Relaxed crystal structures

NiCu (R-3m), relaxed in r2SCAN+rVV10:
{"group": "R-3m", "cell": {"a": 2.472, "c": 12.191}, "sites": [["Ni", "3a", 0, 0, 0], ["Cu", "3b", 0, 0, 0.5]]}

ScCu (Pm-3m), relaxed in r2SCAN+rVV10:
{"group": "Pm-3m", "cell": {"a": 3.225}, "sites": [["Sc", "1a", 0, 0, 0], ["Cu", "1b", 0.5, 0.5, 0.5]]}

CuAu (P4/mmm), relaxed in r2SCAN+rVV10:
{"group": "P4/mmm", "cell": {"a": 2.864, "c": 3.486}, "sites": [["Cu", "1a", 0, 0, 0], ["Au", "1d", 0.5, 0.5, 0.5]]}

CuAl (C2/m), relaxed in r2SCAN+rVV10:
{"group": "C2/m", "cell": {"a": 11.936, "b": 4.058, "c": 6.838, "beta": 124.86}, "sites": [["Cu", "2a", 0, 0, 0], ["Cu", "4i", 0.1091, 0, 0.4458], ["Cu", "4i", 0.2579, 0, 0.2756], ["Al", "2d", 0, 0.5, 0.5], ["Al", "4i", 0.1559, 0, 0.8502], ["Al", "4i", 0.3778, 0, 0.7601]]}

LaCu (Pnma), relaxed in r2SCAN+rVV10:
{"group": "Pnma", "cell": {"a": 7.619, "b": 4.58, "c": 5.524}, "sites": [["La", "4c", 0.1736, 0.25, 0.0913], ["Cu", "4c", 0.0322, 0.25, 0.5953]]}

SrCu (Pm-3m), relaxed in r2SCAN+rVV10:
{"group": "Pm-3m", "cell": {"a": 3.724}, "sites": [["Sr", "1a", 0, 0, 0], ["Cu", "1b", 0.5, 0.5, 0.5]]}
